Relaxed structures from a DFT study of a single Ru adatom at a B step (with a triangular microfacet), with Co in every third site of its edge, of Ru(0001)

They can include metastable forms and reference structures, such as a clean host or a free molecule. Learned potentials proposed many of the starting structures, and made any amorphous part.

A clean slab (CoRu107, net moment 4 μB), relaxed in r2SCAN+rVV10 with the first 54 atoms held:
108
Lattice="8.0898 0 0 0 19.1606 0 0 0 24.7" pbc="T T F"
Ru 1.348 0.453 2
Ru 4.045 0.453 2
Ru 6.742 0.453 2
Ru 1.348 11.552 2.346
Ru 4.045 11.552 2.346
Ru 6.742 11.552 2.346
Ru 0 2.73 2.518
Ru 2.697 2.73 2.518
Ru 5.393 2.73 2.518
Ru 0 13.829 2.864
Ru 2.697 13.829 2.864
Ru 5.393 13.829 2.864
Ru 1.348 5.007 3.037
Ru 4.045 5.007 3.037
Ru 6.742 5.007 3.037
Ru 1.348 16.106 3.382
Ru 4.045 16.106 3.382
Ru 6.742 16.106 3.382
Ru 0 7.284 3.555
Ru 2.697 7.284 3.555
Ru 5.393 7.284 3.555
Ru 0 18.383 3.901
Ru 2.697 18.383 3.901
Ru 5.393 18.383 3.901
Ru 1.348 9.561 4.074
Ru 4.045 9.561 4.074
Ru 6.742 9.561 4.074
Ru 1.348 1.499 4.419
Ru 4.045 1.499 4.419
Ru 6.742 1.499 4.419
Ru 0 11.838 4.592
Ru 2.697 11.838 4.592
Ru 5.393 11.838 4.592
Ru 0 3.776 4.937
Ru 2.697 3.776 4.937
Ru 5.393 3.776 4.937
Ru 1.348 14.116 5.11
Ru 4.045 14.116 5.11
Ru 6.742 14.116 5.11
Ru 1.348 6.053 5.456
Ru 4.045 6.053 5.456
Ru 6.742 6.053 5.456
Ru 0 16.393 5.629
Ru 2.697 16.393 5.629
Ru 5.393 16.393 5.629
Ru 0 8.33 5.974
Ru 2.697 8.33 5.974
Ru 5.393 8.33 5.974
Ru 1.348 18.67 6.147
Ru 4.045 18.67 6.147
Ru 6.742 18.67 6.147
Ru 1.348 10.608 6.493
Ru 4.045 10.608 6.493
Ru 6.742 10.608 6.493
Ru -0.001 1.807 6.668
Ru 2.697 1.808 6.669
Ru 5.394 1.807 6.668
Ru 2.697 12.897 7.019
Ru 5.398 12.901 7.009
Ru 8.085 12.901 7.009
Ru 1.348 4.069 7.192
Ru 4.045 4.069 7.192
Ru 6.742 4.071 7.192
Ru 1.348 15.18 7.532
Ru 4.045 15.18 7.532
Ru 6.742 15.175 7.541
Ru -0.001 6.346 7.698
Ru 2.697 6.34 7.694
Ru 5.394 6.346 7.698
Ru -0.001 17.448 8.037
Ru 2.697 17.445 8.036
Ru 5.394 17.448 8.037
Ru 1.349 8.622 8.226
Ru 4.045 8.622 8.226
Ru 6.742 8.624 8.221
Ru 1.349 0.561 8.562
Ru 4.045 0.561 8.562
Ru 6.742 0.56 8.56
Ru 0.003 10.887 8.725
Ru 2.697 10.909 8.712
Ru 5.39 10.887 8.725
Ru 0 2.873 9.091
Ru 2.697 2.868 9.087
Ru 5.393 2.873 9.091
Ru 1.352 13.212 9.275
Ru 4.041 13.212 9.275
Ru 6.742 13.219 9.301
Ru 1.344 5.135 9.535
Ru 4.049 5.135 9.535
Ru 6.742 5.123 9.531
Ru 2.697 15.448 9.704
Ru 0 15.456 9.71
Ru 5.393 15.456 9.71
Ru 0.009 7.412 10.048
Ru 2.697 7.386 10.041
Ru 5.384 7.412 10.048
Ru 1.349 17.774 10.21
Ru 4.044 17.774 10.21
Ru 6.742 17.771 10.21
Ru 1.347 9.672 10.55
Ru 4.046 9.672 10.55
Ru 6.742 9.693 10.556
Ru 0 0.77 10.683
Ru 2.697 0.771 10.684
Ru 5.394 0.77 10.683
Co 2.697 11.872 10.977
Ru 5.418 11.857 11.015
Ru 8.065 11.857 11.015

A clean slab (CoRu107, net moment 1.4 μB), relaxed in PBEsol with the first 54 atoms held:
108
Lattice="8.0733 0 0 0 19.1215 0 0 0 24.6496" pbc="T T F"
Ru 1.345 0.452 1.996
Ru 4.037 0.452 1.996
Ru 6.728 0.452 1.996
Ru 1.345 11.528 2.341
Ru 4.037 11.528 2.341
Ru 6.728 11.528 2.341
Ru 0 2.725 2.513
Ru 2.691 2.725 2.513
Ru 5.382 2.725 2.513
Ru 0 13.8 2.858
Ru 2.691 13.8 2.858
Ru 5.382 13.8 2.858
Ru 1.345 4.997 3.03
Ru 4.037 4.997 3.03
Ru 6.728 4.997 3.03
Ru 1.345 16.073 3.375
Ru 4.037 16.073 3.375
Ru 6.728 16.073 3.375
Ru 0 7.269 3.548
Ru 2.691 7.269 3.548
Ru 5.382 7.269 3.548
Ru 0 18.345 3.893
Ru 2.691 18.345 3.893
Ru 5.382 18.345 3.893
Ru 1.345 9.542 4.065
Ru 4.037 9.542 4.065
Ru 6.728 9.542 4.065
Ru 1.345 1.496 4.41
Ru 4.037 1.496 4.41
Ru 6.728 1.496 4.41
Ru 0 11.814 4.582
Ru 2.691 11.814 4.582
Ru 5.382 11.814 4.582
Ru 0 3.769 4.927
Ru 2.691 3.769 4.927
Ru 5.382 3.769 4.927
Ru 1.345 14.087 5.1
Ru 4.037 14.087 5.1
Ru 6.728 14.087 5.1
Ru 1.345 6.041 5.445
Ru 4.037 6.041 5.445
Ru 6.728 6.041 5.445
Ru 0 16.359 5.617
Ru 2.691 16.359 5.617
Ru 5.382 16.359 5.617
Ru 0 8.313 5.962
Ru 2.691 8.313 5.962
Ru 5.382 8.313 5.962
Ru 1.345 18.632 6.134
Ru 4.037 18.632 6.134
Ru 6.728 18.632 6.134
Ru 1.345 10.586 6.479
Ru 4.037 10.586 6.479
Ru 6.728 10.586 6.479
Ru 0 1.802 6.656
Ru 2.691 1.804 6.656
Ru 5.383 1.802 6.656
Ru 2.691 12.871 6.999
Ru 5.384 12.872 6.996
Ru 8.071 12.872 6.996
Ru 1.345 4.061 7.18
Ru 4.037 4.061 7.18
Ru 6.728 4.062 7.18
Ru 1.345 15.145 7.519
Ru 4.037 15.145 7.519
Ru 6.728 15.142 7.525
Ru -0.001 6.332 7.684
Ru 2.691 6.328 7.681
Ru 5.383 6.332 7.684
Ru 0 17.408 8.021
Ru 2.691 17.407 8.021
Ru 5.383 17.408 8.021
Ru 1.347 8.602 8.208
Ru 4.035 8.602 8.208
Ru 6.728 8.607 8.206
Ru 1.346 0.56 8.544
Ru 4.036 0.56 8.544
Ru 6.728 0.559 8.543
Ru 0.002 10.863 8.708
Ru 2.691 10.883 8.706
Ru 5.38 10.863 8.708
Ru 0 2.862 9.076
Ru 2.691 2.86 9.073
Ru 5.382 2.862 9.076
Ru 1.356 13.177 9.266
Ru 4.026 13.177 9.266
Ru 6.728 13.183 9.277
Ru 1.343 5.127 9.518
Ru 4.039 5.127 9.518
Ru 6.728 5.12 9.516
Ru 0.001 15.42 9.693
Ru 2.691 15.417 9.689
Ru 5.381 15.42 9.693
Ru 0.006 7.391 10.029
Ru 2.691 7.371 10.025
Ru 5.376 7.391 10.029
Ru 1.346 17.729 10.189
Ru 4.036 17.729 10.189
Ru 6.728 17.726 10.189
Ru 1.353 9.667 10.529
Ru 4.029 9.667 10.529
Ru 6.728 9.674 10.533
Ru 0 0.759 10.661
Ru 2.691 0.76 10.661
Ru 5.383 0.759 10.661
Co 2.691 11.819 10.925
Ru 0.006 11.829 10.993
Ru 5.376 11.829 10.993

A clean slab (CoRu107, net moment 1.9 μB), relaxed in RPBE with the first 54 atoms held:
108
Lattice="8.2032 0 0 0 19.4292 0 0 0 25.0463" pbc="T T F"
Ru 1.367 0.46 2.028
Ru 4.102 0.46 2.028
Ru 6.836 0.46 2.028
Ru 1.367 11.714 2.379
Ru 4.102 11.714 2.379
Ru 6.836 11.714 2.379
Ru 0 2.769 2.554
Ru 2.734 2.769 2.554
Ru 5.469 2.769 2.554
Ru 0 14.023 2.904
Ru 2.734 14.023 2.904
Ru 5.469 14.023 2.904
Ru 1.367 5.077 3.079
Ru 4.102 5.077 3.079
Ru 6.836 5.077 3.079
Ru 1.367 16.331 3.43
Ru 4.102 16.331 3.43
Ru 6.836 16.331 3.43
Ru 0 7.386 3.605
Ru 2.734 7.386 3.605
Ru 5.469 7.386 3.605
Ru 0 18.64 3.955
Ru 2.734 18.64 3.955
Ru 5.469 18.64 3.955
Ru 1.367 9.695 4.131
Ru 4.102 9.695 4.131
Ru 6.836 9.695 4.131
Ru 1.367 1.52 4.481
Ru 4.102 1.52 4.481
Ru 6.836 1.52 4.481
Ru 0 12.005 4.656
Ru 2.734 12.005 4.656
Ru 5.469 12.005 4.656
Ru 0 3.829 5.007
Ru 2.734 3.829 5.007
Ru 5.469 3.829 5.007
Ru 1.367 14.313 5.182
Ru 4.102 14.313 5.182
Ru 6.836 14.313 5.182
Ru 1.367 6.138 5.532
Ru 4.102 6.138 5.532
Ru 6.836 6.138 5.532
Ru 0 16.622 5.707
Ru 2.734 16.622 5.707
Ru 5.469 16.622 5.707
Ru 0 8.447 6.058
Ru 2.734 8.447 6.058
Ru 5.469 8.447 6.058
Ru 1.367 18.931 6.233
Ru 4.102 18.931 6.233
Ru 6.836 18.931 6.233
Ru 1.367 10.756 6.584
Ru 4.102 10.756 6.584
Ru 6.836 10.756 6.584
Ru -0.001 1.831 6.76
Ru 2.734 1.832 6.761
Ru 5.469 1.831 6.76
Ru 2.734 13.078 7.112
Ru 5.472 13.081 7.105
Ru 8.2 13.081 7.105
Ru 1.367 4.127 7.293
Ru 4.102 4.127 7.293
Ru 6.836 4.129 7.293
Ru 1.367 15.39 7.638
Ru 4.102 15.39 7.638
Ru 6.836 15.387 7.645
Ru -0.001 6.435 7.805
Ru 2.734 6.43 7.802
Ru 5.469 6.435 7.805
Ru -0.001 17.69 8.148
Ru 2.734 17.688 8.148
Ru 5.469 17.69 8.148
Ru 1.368 8.742 8.341
Ru 4.101 8.742 8.341
Ru 6.836 8.745 8.337
Ru 1.367 0.571 8.684
Ru 4.101 0.571 8.684
Ru 6.836 0.57 8.684
Ru 0.004 11.038 8.848
Ru 5.465 11.038 8.848
Ru 2.734 11.059 8.841
Ru 0 2.91 9.211
Ru 2.734 2.907 9.207
Ru 5.469 2.91 9.211
Ru 1.375 13.393 9.407
Ru 4.094 13.393 9.407
Ru 6.836 13.398 9.424
Ru 1.364 5.21 9.664
Ru 4.105 5.21 9.664
Ru 6.836 5.201 9.661
Ru 0 15.67 9.841
Ru 2.734 15.664 9.836
Ru 5.468 15.67 9.841
Ru 0.007 7.513 10.186
Ru 2.734 7.492 10.18
Ru 5.462 7.513 10.186
Ru 1.368 18.018 10.348
Ru 4.101 18.018 10.348
Ru 6.836 18.015 10.348
Ru 1.371 9.818 10.696
Ru 4.097 9.818 10.696
Ru 6.836 9.832 10.7
Ru 0 0.768 10.836
Ru 2.734 0.769 10.836
Ru 5.469 0.768 10.836
Co 2.734 12.026 11.118
Ru 5.475 12.022 11.168
Ru 8.197 12.022 11.168
